Relaxed crystal structures

TiSiO4 (F-43m), relaxed in r2SCAN+rVV10:
{"group": "F-43m", "cell": {"a": 7.882}, "sites": [["Ti", "4a", 0, 0, 0], ["Si", "4c", 0.25, 0.25, 0.25], ["O", "16e", 0.1316, 0.1316, 0.1316]]}
